Relaxed structures: amorphous Ge17Ag10Se45S28

A learned potential made each cell by melting and quenching, and DFT then relaxed it at 0 K.

A cell of the glass, with its volume free (10 Ag, 17 Ge, 28 S and 45 Se atoms), relaxed in r2SCAN+rVV10:
100
Lattice="13.8533 0 0 0 13.8533 0 0 0 13.8533" pbc="T T T"
Se 7.932 2.276 0
Se 13.63 4.69 0.101
S 13.099 0.669 0.264
S 3.777 12.592 0.299
Ag 7.341 13.689 0.46
S 0.025 11.358 0.58
S 10.092 12.102 0.812
Ge 9.151 5.927 1.294
Se 11.929 8.426 1.276
S 7.166 5.039 1.441
Ag 7.763 9.097 1.665
Se 4.606 2.254 1.789
Se 10.722 4.127 1.8
Ag 5.745 6.912 2.028
S 5.792 10.459 2.046
Ge 9.145 2.342 2.109
Se 3.394 7.9 2.107
Ag 13.036 6.069 2.219
S 10.664 0.754 2.488
Se 2.401 5.634 2.662
Se 9.605 7.708 2.709
Se 7.012 12.902 2.858
S 1.144 3.356 3.217
Se 0.446 9.129 3.349
Ge 3.012 2.294 3.543
Ag 4.622 12.888 3.691
Se 7.619 2.602 3.895
Se 2.353 -0.001 3.995
Se 2.751 9.271 3.993
Se 12.705 12.838 4.243
S 7.802 0.472 4.46
Se 5.835 6.37 4.532
Ge 10.315 13.652 4.527
S 9.681 11.472 4.573
Ge 3.724 5.348 4.714
S 12.928 5.794 4.666
S 4.236 3.165 5.175
S 12.041 2.409 5.31
Se 12.977 8.882 5.296
Se 5.406 9.214 5.342
Ag 0.836 4.185 5.671
S 5.781 11.419 5.665
Ge 11.581 4.545 5.845
Se 9.357 5.372 5.783
Ge 13.118 11.232 5.899
Ge 7.987 11.078 5.987
S 8.001 8.85 6.188
S 10.637 1.246 6.285
Se 1.662 11.161 6.289
Ge 2.129 13.487 6.378
Se 2.6 6.028 6.643
Se 10.184 8.757 6.778
Ag 0.753 7.891 7.067
Se 0.359 0.736 7.452
Se 4.248 8.769 7.507
Se 4.172 13.834 7.521
Se 1.521 2.753 7.724
Ge 8.445 4.933 7.925
S 8.587 12.058 7.91
S 12.479 4.693 7.958
S 6.521 6.095 7.981
Se 7.936 2.617 8.197
Se 12.447 11.432 8.201
Ge 10.235 10.572 8.278
S 11.412 6.337 8.553
S 5.381 10.108 8.791
Ge 4.074 11.955 9.001
S 1.93 11.301 9.442
S 9.824 5.587 9.626
Se 1.721 7.892 9.568
Se 6.189 2.979 9.785
Ag 13.034 7.922 9.757
Se 2.438 5.64 9.912
Ag 0.579 3.83 9.959
Se 6.353 6.633 10.137
Se 9.558 9.923 10.451
S 4.926 12.924 10.848
S 12.601 2.701 11.07
Se 7.187 4.614 11.111
Se 1.847 0.878 11.164
Se 12.113 12.806 11.248
Se 11.686 9.426 11.468
S 2.066 10.921 11.46
Ge 13.435 0.827 11.901
Ge 3.031 12.847 12.063
Se 13.32 6.272 12.243
Se 9.658 1.939 12.325
Se 2.892 5.84 12.345
Se 4.28 4.017 12.588
Se 7.333 11.697 12.565
Se 4.477 9.014 12.67
S 9.472 6.444 12.954
Ge 11.405 7.529 12.983
Ag 11.528 3.382 13.255
Se 6.16 7.605 13.415
Ge 12.132 12.519 13.594
Se 3.258 2.181 13.718
Se 0.068 9.278 13.738
S 9.03 10.654 13.683
Ge 5.313 10.944 13.839

A cell of the glass, with its volume free (10 Ag, 17 Ge, 28 S and 45 Se atoms), relaxed in r2SCAN+rVV10:
100
Lattice="13.8237 0 0 0 13.8237 0 0 0 13.8237" pbc="T T T"
S 12.49 8.392 0.017
Ge 6.676 11.687 0.019
Ag 10.696 10.534 0.121
Ge 0.714 2.052 0.158
Se 7.023 7.512 0.341
S 2.799 2.846 0.39
Se 12.561 3.318 0.372
Se 6.245 3.493 0.44
S 1.465 5.916 0.731
Se 8.966 1.051 0.892
Ag 2.871 8.147 1.06
S 4.939 12.394 1.184
Ge 8.468 3.338 1.289
Se 0.662 13.8 1.284
Ge 13.687 7.143 1.529
Se 8.408 11.042 1.481
Se 0.323 10.599 1.803
Ge 4.299 10.423 2.207
Se 11.977 11.125 2.377
Se 10.632 0.703 2.573
S 12.661 3.787 2.554
Ag 1.688 4.237 2.59
Se 11.94 5.864 2.616
Se 6.483 9.033 2.566
S 0.832 8.721 2.87
Se 5.338 5.265 3.129
Se 4.611 7.479 3.12
Se 8.846 3.963 3.543
Ge 0.788 0.505 3.61
Se 7.073 0.606 3.647
S 4.152 1.66 3.794
Ag 7.718 11.823 4.041
Ge 9.173 1.687 4.18
S 2.227 2.283 4.195
S 1.976 12.525 4.23
Se 5.13 11.443 4.365
Se 1.649 6.011 4.628
S 12.746 0.799 4.678
Ag 12.237 12.18 4.788
S 11.959 8.088 5.012
Ge 5.683 1.265 5.528
Se 4.969 4.843 5.487
Ge 13.399 6.445 5.625
Se 9.609 11.019 5.607
Se 2.502 9.285 5.762
Se 12.164 4.409 5.904
Se 8.155 7.207 6.099
Se 4.718 9.91 6.105
S 9.879 1.403 6.22
S 2.286 13.006 6.207
Se 6.548 3.38 6.412
Ag 2.26 4.328 6.47
Ag 8.494 13.105 6.795
Ge 12.417 8.987 7.006
S 13.144 11.135 6.977
Ge 8.963 9.278 7.054
Ge 1.6 11.037 7.072
Se 5.891 13.444 7.181
S 0.145 1.643 7.445
Ag 9.086 3.328 7.546
S 3.543 2.599 7.698
Se 0.226 7.449 7.716
Se 13.412 3.799 7.812
Se 4.325 6.813 7.871
Ge 6.675 7.335 7.956
S 10.72 8.967 8.421
Se 7.181 9.561 8.636
Se 1.889 1.644 8.774
S 10.359 4.901 9.023
Ag 4.974 0.824 9.242
Se 2.332 10.894 9.331
S 9.554 13.433 9.431
Se 8.174 1.345 9.575
Se 7.134 5.7 9.649
S 3.784 8.153 9.571
S 9.218 6.269 10.067
Se 1.004 12.663 10.066
S 10.948 3.497 10.442
Se 12.766 11.537 10.407
Se 3.941 3.986 10.728
Se 0.938 5.566 10.713
Se 12.968 7.097 10.667
Se 9.087 2.72 11.306
Ge 2.714 7.076 11.288
S 9.92 10.397 11.371
Se 4.053 0.223 11.513
Ge 9.383 12.525 11.559
S 0.682 1.835 11.772
Ge 2.937 2.182 12.009
Se 5.901 10.167 12.139
Se 7.187 13.274 12.14
S 4.161 5.588 12.23
Se 2.188 9.009 12.441
S 11.874 6.909 12.566
S 12.655 11.948 12.573
Ag 8.557 9.018 12.784
Se 11.187 13.601 12.835
Ge 7.228 5.275 12.924
S 5.127 8.395 13.229
Se 9.52 4.964 13.767

A cell of the glass, with its volume free (10 Ag, 17 Ge, 28 S and 45 Se atoms), relaxed in r2SCAN+rVV10:
100
Lattice="13.9694 0 0 0 13.9694 0 0 0 13.9694" pbc="T T T"
Se 2.454 5.797 0.163
Se 13.287 11.545 0.246
Se 4.819 5.416 0.349
Ge 1.268 12.808 0.657
S 2.6 1.601 0.817
Se 4.041 9.08 0.902
S 9.621 0.114 0.983
S 0.641 0.955 0.989
Ag 1.432 8.877 0.997
Ge 9.974 8.212 1.257
Ag 10.135 11.813 1.536
Se 7.555 8.536 1.654
S 5.679 12.785 1.815
Se 7.04 2.52 1.883
S 11.141 9.77 2.157
Ge 4.251 11.053 2.161
Ge 5.317 4.152 2.391
S 0.197 4.492 2.359
Se 10.827 6.266 2.364
Ag 11.782 0.053 2.541
S 8.952 5.103 2.5
S 2.26 12.108 2.564
Se 13.725 7.87 2.685
Se 3.466 1.287 2.813
Se 11.238 2.626 2.886
Se 7.396 12.299 3.112
Ag 0.256 10.405 3.24
Se 1.344 6.104 3.282
Ge 7.643 6.657 3.337
Se 3.481 3.438 3.713
S 5.719 5.803 3.898
S 13.072 12.508 4.032
Ge 13.015 3.542 4.06
S 4.621 10.202 4.194
Se 7.473 2.296 4.607
Se 8.339 8.434 4.745
Ag 9.944 1.413 4.751
Se 11.365 11.533 5.041
Ge 5.973 11.802 4.967
Ag 13.174 8.41 5.205
Se 0.275 1.964 5.359
Se 4.558 13.555 5.645
S 12.685 5.062 5.732
Se 10.088 13.158 6.122
Ge 6.09 1.34 6.195
Se 1.554 9.462 6.164
S 5.138 7.868 6.354
Se 9.225 5.074 6.64
S 7.321 11.063 6.598
Ge 9.23 7.481 6.741
Ge 13.846 3.602 7.02
Se 1.711 7.32 7.025
S 4.588 2.744 7.126
Se 11.392 8.491 7.092
S 7.092 4.983 7.199
Ge 6.265 9.357 7.596
S 1.223 0.241 7.83
Se 3.901 7.136 8.018
Se 2.206 12.312 8.047
Se 7.402 0.925 8.145
Se 10.439 2.108 8.082
S 1.694 4.241 8.082
Se 10.838 13.79 8.345
Se 0.446 10.747 8.368
Se 11.7 6.649 8.678
Se 8.038 8.205 8.683
Ge 5.903 2.601 8.949
Se 12.471 3.006 8.898
Ag 2.425 1.891 9.241
S 6.878 4.636 9.216
Se 4.713 10.052 9.271
Ag 0.603 5.908 9.455
Se 5.695 12.142 9.783
Ag 13.699 0.494 9.874
Se 13.235 11.835 10.291
Se 12.919 7.564 10.404
Se 9.54 10.824 10.402
Se 4.577 1.873 10.705
S 2.624 8.581 11.288
Ge 7.524 11.749 11.257
S 10.04 3.897 11.539
S 1.195 1.748 11.561
S 7.906 13.901 11.72
S 11.477 0.94 11.846
Se 0.425 3.731 11.813
Se 2.176 5.387 11.827
S 5.898 7.751 12.006
Ge 0.522 11.198 12.17
Ag 4.965 3.66 12.429
S 0.979 8.975 12.417
Ge 4.477 9.736 12.363
Se 10.584 11.389 12.442
Se 2.511 12.484 12.63
S 11.389 2.793 12.684
Se 9.767 7.918 12.836
Ge 9.852 13.644 12.817
Se 8.599 4.661 12.985
Ge 7.526 8.635 13.109
S 7.207 10.854 13.32
Se 7.273 2.726 13.412

A cell of the glass, with its volume free (10 Ag, 17 Ge, 28 S and 45 Se atoms), relaxed in r2SCAN+rVV10:
100
Lattice="13.7405 0 0 0 13.7405 0 0 0 13.7405" pbc="T T T"
Se 1.171 10.537 0.043
Ag 11.334 13.36 0.122
S 11.081 5.575 0.234
Se 6.381 13.047 0.161
Se 13.411 5.113 0.256
S 9.083 8.544 0.339
S 3.138 0.775 0.764
S 9.474 1.934 0.883
Se 2.385 4.546 1.119
Se 13.61 1.595 1.33
Se 4.445 10.623 1.265
Se 5.705 7.304 1.435
Ag 0.159 12.506 1.512
Ge 5.162 0.676 1.681
S 7.903 12.54 1.727
S 5.931 2.777 1.793
Ge 2.097 2.432 1.958
Se 12.644 9.297 1.976
Se 3.735 8.517 2.069
Ag 9.791 10.305 2.159
Ag 4.525 5.203 2.408
Ge 8.075 2.647 2.471
Se 11.316 12.463 2.576
Ag 2.796 11.989 2.722
Se 8.398 5.003 2.794
Ag 10.964 7.525 3.029
S 0.766 8.99 3.126
Se 12.395 2.535 3.163
S 12.98 5.851 3.162
Se 6.752 11.63 3.357
Se 8.542 8.418 3.602
Ge 10.925 0.705 3.768
Ag 10.766 4.847 3.832
Se 5.318 13.488 3.9
S 1.144 13.291 3.96
Se 8.648 1.32 4.312
Se 2.64 2.172 4.33
Se 0.491 7.101 4.408
Se 3.735 4.255 4.803
Se 7.222 5.318 4.966
Se 5.94 3.491 5.456
S 3.942 7.82 5.482
Se 11.618 0.069 5.943
Se 11.226 8.022 5.928
Ge 8.986 8.89 5.854
Ge 1.389 12.339 5.894
Se 5.56 9.197 6.089
S 11.131 3.874 6.162
S 3.37 11.342 6.331
S 0.109 10.559 6.359
Se 9.172 11.237 6.374
Ge 10.781 1.878 7.193
Se 7.25 7.935 7.227
Se 7.033 11.683 7.171
Se 2.733 7.679 7.329
Se 9.749 5.313 7.354
Ge 1.99 9.951 7.442
S 1.088 0.184 7.492
S 8.735 1.2 7.767
Se 4.676 1.22 7.942
Se 11.934 8.105 8.134
Se 0.19 5.496 8.252
Se 1.624 3.668 8.646
S 12.209 2.357 8.85
S 5.22 4.887 8.875
S 10.82 6.157 8.948
Se 11.589 12.354 8.978
Ge 5.864 2.767 9.329
Ge 1.934 12.968 9.306
Se 8.237 2.642 9.404
Ge 7.337 10.924 9.459
Se 4.305 13.273 9.535
S 9.21 9.72 9.602
Se 1.652 10.646 9.731
Ge 3.284 4.734 9.979
Ge 12.269 0.536 10.12
Se 5.432 9.78 10.287
Ge 0.369 6.177 10.543
Ge 10.005 11.587 10.6
S 2.582 6.741 10.671
Se 8.308 7.063 10.723
S 8.045 12.692 10.659
Se 0.727 0.367 11.106
S 12.935 7.944 11.112
S 7.511 5.066 11.316
S 5.547 2.415 11.497
S 10.658 3.094 11.514
Se 3.441 3.087 11.71
S 10.756 1.006 11.801
Se 0.141 4.186 11.845
Ge 6.632 8.408 11.846
Ag 10.667 7.735 12.292
Ag 13.452 12.014 12.297
Se 11.064 11.049 12.579
Se 5.067 6.928 12.925
Se 3.327 10.863 12.894
S 7.692 9.795 13.222
S 7.81 4.834 13.306
Ge 9.823 3.806 13.442
Ag 13.283 8.025 13.572

A cell of the glass, with its volume free (10 Ag, 17 Ge, 28 S and 45 Se atoms), relaxed in r2SCAN+rVV10:
100
Lattice="13.9608 0 0 0 13.9608 0 0 0 13.9608" pbc="T T T"
Se 12.511 7.618 0.311
Se 3.49 4.918 0.428
Se 2.283 6.921 0.552
Ge 13.703 11.068 0.599
Ag 8.315 0.735 0.79
S 10.534 5.024 0.865
S 4.848 8.14 0.878
Ge 4.026 13.806 1.241
Ge 11.73 0.213 1.393
S 6.678 2.578 1.375
Se 13.804 1.407 1.602
Ag 3.966 10.324 1.596
S 12.101 12 1.855
Ag 9.653 3.038 2.027
Se 1.096 9.809 2.118
Se 6.57 6.265 2.297
Se 3.272 3.902 2.534
Ge 5.642 1.091 2.568
Se 2.848 12.436 2.739
Ag 12 4.684 2.775
Se 13.313 8.35 2.852
Se 10.269 0.822 3.036
Se 7.091 13.207 3.102
Ag 0.577 13.544 3.368
Se 7.963 4.67 3.479
Ge 4.685 5.523 3.559
Se 3.282 7.48 3.798
Se 7.882 9.657 3.886
S 10.425 7.603 3.961
Se 5.617 10.358 4.046
Se 0.052 4.145 4.138
Se 4.247 1.4 4.578
Ge 9.093 6.086 4.976
S 4.639 8.671 5.117
Se 13.82 8.701 5.319
Ag 1.117 6.354 5.364
Se 7.343 13.52 5.444
Se 13.472 13.459 5.726
Se 5.344 4.998 5.808
Ge 11.593 8.105 5.825
S 10.549 4.662 5.869
Se 7.842 1.774 6.032
Se 12.133 1.547 6.11
Ge 5.59 2.616 6.103
S 13.428 3.231 6.132
Ge 8.32 9.268 6.209
Ag 2.018 2.556 6.288
S 7.936 7.103 6.627
Se 1.606 13.94 6.666
Se 10.491 9.931 6.89
S 2.378 4.977 7.131
Se 11.623 6.103 7.193
S 6.677 10.345 7.288
Se 4.377 12.656 7.295
Se 2.785 8.921 7.441
Ag 4.133 6.7 7.856
S 4.376 2.503 8.055
S 6.188 13.256 8.442
Se 7.402 4.322 8.466
S 0.839 5.185 8.502
Ag 9.311 6.079 8.814
Ag 1.552 1.305 8.918
S 13.19 8.318 8.938
Ge 1.448 9.007 9.267
Ge 6.432 9.728 9.449
Ge 3.362 11.99 9.363
Ge 5.149 0.961 9.475
Se 6.005 7.37 9.644
Se 1.117 11.357 9.634
S 11.059 3.338 9.817
S 0.889 3.605 9.77
S 9.749 1.773 10.072
Ge 7.875 3.043 10.292
Se 8.636 10.241 10.303
S 3.313 0.067 10.461
Se 13.048 0.01 10.61
Se 12.966 6.866 10.627
S 4.782 10.733 10.592
Se 4.218 4.777 11.012
Se 10.571 6.919 10.999
S 6.308 1.706 11.209
Ge 4.225 7.201 11.342
Se 2.01 8.085 11.4
Ge 10.439 4.589 11.6
Se 2.101 4.099 11.667
Se 11.315 12.831 11.948
S 13.755 1.506 11.988
S 8.315 4.273 12.139
S 8.539 9.531 12.372
Se 12.823 9.567 12.923
S 5.603 8.034 12.955
Se 7.135 12.833 13.018
Se 10.642 0.673 13.236
S 1.103 12.274 13.25
S 11.69 4.081 13.374
Ge 0.962 0.493 13.671
Se 0.142 5.995 13.734
Se 4.932 12.146 13.693
Se 8.681 11.256 13.775
S 2.983 1.366 13.895

A cell of the glass, with its volume free (10 Ag, 17 Ge, 28 S and 45 Se atoms), relaxed in r2SCAN+rVV10:
100
Lattice="13.8457 0 0 0 13.8457 0 0 0 13.8457" pbc="T T T"
Se 6.891 2.561 0.043
Se 9.98 6.977 0.087
Ag 4.659 8.83 0.395
Se 7.178 9.753 0.406
Se 13.373 5.245 0.662
Se 0.843 7.201 0.726
Ge 4.527 2.901 0.767
Se 6.189 6.119 0.833
Se 9.634 4.892 1.022
S 2.043 11.12 1.073
S 4.056 0.58 1.18
S 0.45 0.166 1.288
Ge 9.438 0.096 1.391
Se 7.17 13.51 1.376
S 0.217 12.008 1.517
S 10.937 12.385 2.032
S 9.9 2.074 2.45
Ge 1.893 6.862 2.821
Se 2.369 4.503 2.906
Se 3.857 8.327 2.91
Se 12.041 1.858 3.076
Ge 2.785 10.457 3.077
Se 6.071 3.163 3.195
Ge 3.813 0.151 3.338
Se 7.788 8.033 3.353
Se 10.803 5.886 3.682
S 11.33 9.645 3.754
Se 8.465 5.848 3.868
Se 4.518 11.776 3.954
S 0.82 10.447 4.141
Ge 10.604 11.743 4.126
Se 1.817 0.884 4.361
Se 5.669 1.244 4.496
S 8.432 11.886 4.603
Se 5.511 4.866 4.791
S 0.758 6.91 4.771
Se 3.234 4.431 5.124
Se 12.18 2.701 5.257
Se 6.849 8.786 5.391
Ag 1.15 12.535 5.58
Ge 1.127 8.876 5.725
Ge 11.509 8.806 5.815
Se 11.442 6.46 5.868
Se 11.996 12.613 5.875
S 8.969 1.238 6.211
Ag 3.469 1.765 6.256
Ge 11.157 0.928 6.451
Ge 8.161 13.013 6.519
Se 3.199 9.178 6.794
S 5.945 13.048 6.827
S 8.399 8.315 6.908
S 13.287 9.374 7.095
S 9.907 9.693 7.099
Se 2.827 11.546 7.486
S 5.02 2.896 7.904
Se 10.188 4.578 8.001
S 6.115 6.226 8.025
Ag 2.789 3.96 8.17
Se 2.565 0.463 8.406
S 8.644 12.1 8.498
Se 0.296 3.795 8.566
Se 13.747 6.129 8.558
Ag 6.007 8.611 8.551
Se 11.839 1.175 8.765
Ge 6.462 12.395 8.934
S 9.679 6.391 9.172
Se 1.589 10.739 9.391
Ge 4.398 1.533 9.525
Se 3.206 6.341 9.453
Ge 7.522 5.891 9.647
S 9.87 1.167 9.738
S 5.495 10.634 9.73
Se 11.672 11.917 9.662
Ge 9.712 3.387 9.984
S 1.147 6.794 10.244
S 6.285 0.393 10.271
S 7.541 3.741 10.341
Se 11.085 9.804 10.49
Ge 13.829 12.202 10.609
Se 0.534 0.572 11.225
Ag 0.472 3.598 11.162
Se 4.242 5.066 11.175
Se 6.913 7.61 11.208
Se 3.474 2.791 11.396
Se 11.374 4.299 11.483
Ge 2.666 10.63 11.701
S 3.803 12.462 12.033
S 3.457 8.687 12.098
Se 0.322 10.56 12.264
Ag 5.877 10.819 12.3
S 10.725 10.294 12.631
Se 9.113 11.754 12.737
Ag 6.459 13.714 12.739
Se 10.09 0.193 12.902
S 6.472 4.617 13.039
Ag 12.662 0.52 13.233
Ag 2.159 0.078 13.269
Se 10.848 3.23 13.453
Ge 7.684 7.586 13.468
Se 0.891 3.512 13.694
